Relaxed structures: P4/nmm AcOCl(001) on Fm-3m BaO(100)

4 cells of AcOCl(001) on 5 of BaO(100), with [010] along [01-3]; the film is strained by +2.9% and +2.9% in the plane and −2.5% along its normal. The learned potential PET-MAD placed the film on the substrate, for up to three pairs of terminations. DFT then relaxed up to 6 Å on each side of the interface, with the rest of the substrate held and the rest of the film rigid, and the same atoms of each slab alone.

The interface (24 Ac, 35 Ba, 24 Cl and 59 O atoms), relaxed in r2SCAN+rVV10:
142
Lattice="3.9007 7.8013 0 -7.8013 3.9007 0 0 0 51.84" pbc="T T F"
Ba -3.901 3.9 6.731
Ba 0 3.9 6.731
Ba -3.901 7.8 6.731
Ba -0.001 7.8 6.731
Ba 3.9 7.8 6.731
O -1.955 1.942 6.869
O -5.856 5.843 6.869
O -1.955 5.843 6.869
O 1.946 5.843 6.869
O -1.955 9.743 6.869
O -0.007 0.004 9.402
O -3.908 3.905 9.402
O -0.007 3.905 9.402
O -3.908 7.806 9.402
O -0.007 7.806 9.402
Ba -1.947 1.954 9.46
Ba -5.848 5.855 9.46
Ba -1.947 5.855 9.46
Ba 1.953 5.855 9.46
Ba -1.947 9.755 9.46
Ba 0 0 12.241
O -1.95 1.95 12.241
Ba -3.901 3.901 12.241
Ba 0 3.901 12.241
O -5.851 5.851 12.241
O -1.95 5.851 12.241
O 1.95 5.851 12.241
Ba -3.901 7.801 12.241
Ba 0 7.801 12.241
O -1.95 9.752 12.241
O 0 0 14.999
Ba -1.95 1.95 14.999
O -3.901 3.901 14.999
O 0 3.901 14.999
Ba -5.851 5.851 14.999
Ba -1.95 5.851 14.999
Ba 1.95 5.851 14.999
O -3.901 7.801 14.999
O 0 7.801 14.999
Ba -1.95 9.752 14.999
Ba 0 0 17.757
O -1.95 1.95 17.757
Ba -3.901 3.901 17.757
Ba 0 3.901 17.757
O -5.851 5.851 17.757
O -1.95 5.851 17.757
O 1.95 5.851 17.757
Ba -3.901 7.801 17.757
Ba 0 7.801 17.757
O -1.95 9.752 17.757
Ba -1.953 1.941 20.524
Ba -5.84 5.847 20.521
Ba -1.96 5.854 20.535
Ba 1.956 5.856 20.527
Ba -1.94 9.746 20.545
O -7.774 3.889 20.605
O -3.9 3.886 20.613
O -0.009 3.908 20.639
O -3.89 7.822 20.567
O -0.013 7.793 20.575
O -1.903 1.872 23.085
O -2.028 5.822 23.138
O -5.833 5.918 23.081
O 1.937 5.883 23.113
Ba -0.014 3.895 23.231
O -1.895 9.75 23.217
Ba -7.775 3.909 23.255
Ba -3.897 3.896 23.285
Ba -3.913 7.808 23.251
Ba 0.021 7.79 23.262
Cl -2.434 2.96 26.369
Cl -6.362 4.751 26.37
Cl -0.41 6.768 26.408
Cl -4.36 8.675 26.419
Ac 0.519 3.839 27.722
Ac -3.375 5.785 27.693
Ac 2.458 7.736 27.702
Ac -1.448 9.697 27.661
O -0.468 1.89 28.897
O -4.37 3.84 28.895
O -1.432 4.821 28.911
O 1.494 5.786 28.914
O -5.34 6.754 28.901
O -2.405 7.738 28.895
O 0.516 8.725 28.889
O -3.391 10.655 28.902
Ac -2.421 2.865 30.102
Ac -6.312 4.805 30.103
Ac -0.46 6.777 30.107
Ac -4.352 8.709 30.106
Cl 0.514 3.838 31.407
Cl -3.386 5.789 31.407
Cl 2.465 7.739 31.407
Cl -1.436 9.689 31.407
Cl -2.409 2.862 33.26
Cl -6.31 4.813 33.26
Cl -0.459 6.763 33.26
Cl -4.36 8.713 33.26
Ac 0.511 3.837 34.574
Ac -3.39 5.787 34.574
Ac 2.461 7.738 34.574
Ac -1.439 9.688 34.574
O -0.463 1.888 35.785
O -4.364 3.838 35.785
O -1.439 4.813 35.789
O 1.488 5.789 35.785
O -5.34 6.764 35.789
O -2.413 7.739 35.785
O 0.511 8.714 35.789
O -3.389 10.664 35.789
Ac -2.414 2.864 37
Ac -6.315 4.814 37
Ac -0.464 6.764 37
Ac -4.364 8.715 37
Cl 0.514 3.838 38.316
Cl -3.386 5.789 38.316
Cl 2.465 7.739 38.316
Cl -1.436 9.689 38.316
Cl -2.409 2.862 40.169
Cl -6.31 4.813 40.169
Cl -0.459 6.763 40.169
Cl -4.36 8.713 40.169
Ac 0.51 3.841 41.447
Ac -3.391 5.791 41.447
Ac 2.46 7.741 41.447
Ac -1.44 9.692 41.447
O -0.462 1.894 42.646
O -4.362 3.844 42.646
O 1.489 5.794 42.646
O -2.412 7.745 42.646
O -1.437 4.817 42.651
O -5.337 6.768 42.651
O 0.514 8.718 42.651
O -3.387 10.668 42.651
Ac -2.416 2.872 43.838
Ac -6.317 4.822 43.838
Ac -0.466 6.773 43.838
Ac -4.367 8.723 43.838
Cl 0.499 3.849 45.153
Cl -3.402 5.799 45.153
Cl 2.449 7.75 45.153
Cl -1.451 9.7 45.153

The strained slab of P4/nmm AcOCl(001) alone (24 Ac, 24 Cl and 24 O atoms), relaxed in r2SCAN+rVV10:
72
Lattice="3.9007 7.8013 0 -7.8013 3.9007 0 0 0 32" pbc="T T F"
Cl -2.407 2.857 6.576
Cl -6.307 4.806 6.575
Cl -0.456 6.758 6.575
Cl -4.357 8.707 6.575
Ac 0.522 3.833 7.909
Ac -3.38 5.782 7.909
Ac 2.472 7.733 7.909
Ac -1.43 9.683 7.909
O -0.454 1.881 9.119
O -4.355 3.831 9.119
O -1.428 4.807 9.119
O 1.496 5.781 9.119
O -5.329 6.757 9.119
O -2.405 7.732 9.118
O 0.522 8.707 9.119
O -3.379 10.657 9.119
Ac -2.405 2.856 10.315
Ac -6.306 4.806 10.315
Ac -0.454 6.756 10.315
Ac -4.355 8.707 10.315
Cl 0.524 3.829 11.621
Cl -3.376 5.779 11.621
Cl 2.475 7.73 11.621
Cl -1.426 9.68 11.621
Cl -2.399 2.853 13.473
Cl -6.3 4.803 13.473
Cl -0.449 6.754 13.473
Cl -4.349 8.704 13.473
Ac 0.521 3.828 14.787
Ac -3.379 5.778 14.787
Ac 2.472 7.728 14.787
Ac -1.429 9.679 14.787
O -0.452 1.879 15.998
O -4.353 3.829 15.998
O -1.429 4.804 16.003
O 1.498 5.779 15.998
O -5.329 6.754 16.003
O -2.403 7.73 15.998
O 0.522 8.704 16.003
O -3.379 10.655 16.003
Ac -2.404 2.854 17.213
Ac -6.304 4.805 17.213
Ac -0.453 6.755 17.213
Ac -4.354 8.705 17.213
Cl 0.524 3.829 18.53
Cl -3.376 5.779 18.53
Cl 2.475 7.73 18.53
Cl -1.426 9.68 18.53
Cl -2.399 2.853 20.382
Cl -6.3 4.803 20.382
Cl -0.449 6.754 20.382
Cl -4.349 8.704 20.382
Ac 0.52 3.831 21.661
Ac -3.38 5.782 21.661
Ac 2.471 7.732 21.661
Ac -1.43 9.682 21.661
O -0.451 1.884 22.86
O -4.352 3.835 22.86
O -1.426 4.808 22.864
O 1.499 5.785 22.86
O -5.327 6.758 22.864
O -2.402 7.735 22.86
O 0.524 8.708 22.864
O -3.376 10.659 22.864
Ac -2.406 2.863 24.051
Ac -6.306 4.813 24.051
Ac -0.455 6.763 24.051
Ac -4.356 8.714 24.051
Cl 0.509 3.84 25.366
Cl -3.391 5.79 25.366
Cl 2.46 7.74 25.366
Cl -1.441 9.691 25.366
